Relaxed crystal structures

Ba2AgF8 (Immm), relaxed in r2SCAN:
{"group": "Immm", "cell": {"a": 4.692, "b": 5.313, "c": 13.539}, "sites": [["Ag", "2a", 0, 0, 0], ["Ba", "4i", 0, 0, 0.3189], ["F", "4h", 0, 0.1891, 0.5], ["F", "4j", 0.5, 0, 0.2204], ["F", "8l", 0, 0.2412, 0.1072]]}

BaPr2Te2F4 (I4/mmm), relaxed in r2SCAN:
{"group": "I4/mmm", "cell": {"a": 4.273, "c": 21.549}, "sites": [["Ba", "2a", 0, 0, 0], ["Pr", "4e", 0, 0, 0.3556], ["Te", "4e", 0, 0, 0.1994], ["F", "8g", 0, 0.5, 0.0725]]}

Li2Ba3Te2F4 (I4/mmm), relaxed in r2SCAN:
{"group": "I4/mmm", "cell": {"a": 4.463, "c": 25.871}, "sites": [["Ba", "2a", 0, 0, 0], ["Ba", "4e", 0, 0, 0.3847], ["Li", "4d", 0, 0.5, 0.25], ["Te", "4e", 0, 0, 0.1852], ["F", "8g", 0, 0.5, 0.0582]]}

Li2Ba3Te2F4 (I4/mmm), relaxed in HSEsol:
{"group": "I4/mmm", "cell": {"a": 4.406, "c": 25.57}, "sites": [["Ba", "2a", 0, 0, 0], ["Ba", "4e", 0, 0, 0.3845], ["Li", "4d", 0, 0.5, 0.25], ["Te", "4e", 0, 0, 0.185], ["F", "8g", 0, 0.5, 0.0584]]}

BaTeF (Cmce), relaxed in r2SCAN:
{"group": "Cmce", "cell": {"a": 14.549, "b": 6.919, "c": 6.916}, "sites": [["Ba", "8d", 0.1644, 0, 0], ["F", "8e", 0.25, 0.2401, 0.25], ["Te", "8f", 0, 0.3574, 0.1425]]}

BaTeF (P21/c), relaxed in r2SCAN:
{"group": "P2_1/c", "cell": {"a": 7.806, "b": 4.805, "c": 9.711, "beta": 90.37}, "sites": [["Ba", "4e", 0.169, 0.281, 0.126], ["F", "4e", 0.0009, 0.2671, 0.3743], ["Te", "4e", 0.4992, 0.3176, 0.3809]]}

BaSbF (P21/m), relaxed in r2SCAN:
{"group": "P2_1/m", "cell": {"a": 4.619, "b": 4.482, "c": 8.504, "beta": 87.61}, "sites": [["Ba", "2e", 0.2374, 0.25, 0.17], ["F", "2e", 0.7508, 0.25, -0.0002], ["Sb", "2e", 0.7087, 0.25, 0.493]]}

Ba3Mg2As2F4 (I4/mmm), relaxed in r2SCAN:
{"group": "I4/mmm", "cell": {"a": 4.387, "c": 25.478}, "sites": [["Ba", "2a", 0, 0, 0], ["Ba", "4e", 0, 0, 0.3807], ["Mg", "4d", 0, 0.5, 0.25], ["As", "4e", 0, 0, 0.1896], ["F", "8g", 0, 0.5, 0.0601]]}

Ba2CaMg2As2F4 (I4/mmm), relaxed in r2SCAN:
{"group": "I4/mmm", "cell": {"a": 4.242, "c": 25.047}, "sites": [["Ca", "2a", 0, 0, 0], ["Ba", "4e", 0, 0, 0.386], ["Mg", "4d", 0, 0.5, 0.25], ["As", "4e", 0, 0, 0.1866], ["F", "8g", 0, 0.5, 0.0519]]}

Ba2CaZn2As2F4 (I4/mmm), relaxed in r2SCAN:
{"group": "I4/mmm", "cell": {"a": 4.127, "c": 24.825}, "sites": [["Ca", "2a", 0, 0, 0], ["Ba", "4e", 0, 0, 0.3824], ["Zn", "4d", 0, 0.5, 0.25], ["As", "4e", 0, 0, 0.1893], ["F", "8g", 0, 0.5, 0.0528]]}

Ba2Ca2Zn3As3F5 (P4/nmm), relaxed in r2SCAN:
{"group": "P4/nmm", "origin": 2, "cell": {"a": 4.087, "c": 33.595}, "sites": [["F", "2a", 0.75, 0.25, 0], ["Ca", "2c", 0.25, 0.25, 0.0358], ["As", "2c", 0.25, 0.25, 0.9185], ["Zn", "4f", 0.75, 0.25, 0.1276], ["As", "2c", 0.25, 0.25, 0.1729], ["Ba", "2c", 0.25, 0.25, 0.7738], ["F", "4f", 0.75, 0.25, 0.2746], ["Ca", "2c", 0.25, 0.25, 0.3138], ["F", "4f", 0.75, 0.25, 0.353], ["Ba", "2c", 0.25, 0.25, 0.5986], ["As", "2c", 0.25, 0.25, 0.4548], ["Zn", "2b", 0.75, 0.25, 0.5]]}

Ba2Ca2Zn3As3F5 (P4/nmm), relaxed in r2SCAN:
{"group": "P4/nmm", "origin": 2, "cell": {"a": 4.041, "c": 34.363}, "sites": [["F", "2a", 0.75, 0.25, 0], ["Ca", "2c", 0.25, 0.25, 0.0386], ["F", "4f", 0.75, 0.25, 0.0772], ["Ca", "2c", 0.25, 0.25, 0.8843], ["F", "4f", 0.75, 0.25, 0.1544], ["Ba", "2c", 0.25, 0.25, 0.2022], ["As", "2c", 0.25, 0.25, 0.7451], ["Zn", "4f", 0.75, 0.25, 0.2995], ["As", "2c", 0.25, 0.25, 0.3445], ["Ba", "2c", 0.25, 0.25, 0.6002], ["As", "2c", 0.25, 0.25, 0.455], ["Zn", "2b", 0.75, 0.25, 0.5]]}

Ba2Ca2Zn3As3F5 (R-3m), relaxed in r2SCAN:
{"group": "R-3m", "cell": {"a": 4.196, "c": 116.354}, "sites": [["F", "6c", 0, 0, 0.3408], ["Ba", "6c", 0, 0, 0.6826], ["F", "6c", 0, 0, 0.0245], ["F", "6c", 0, 0, 0.7062], ["Ba", "6c", 0, 0, 0.048], ["F", "6c", 0, 0, 0.3903], ["F", "6c", 0, 0, 0.0705], ["Ca", "6c", 0, 0, 0.4102], ["As", "6c", 0, 0, 0.7592], ["Zn", "6c", 0, 0, 0.0991], ["Zn", "6c", 0, 0, 0.7815], ["As", "6c", 0, 0, 0.1213], ["Ca", "6c", 0, 0, 0.4702], ["As", "6c", 0, 0, 0.819], ["Zn", "6c", 0, 0, 0.1588]]}
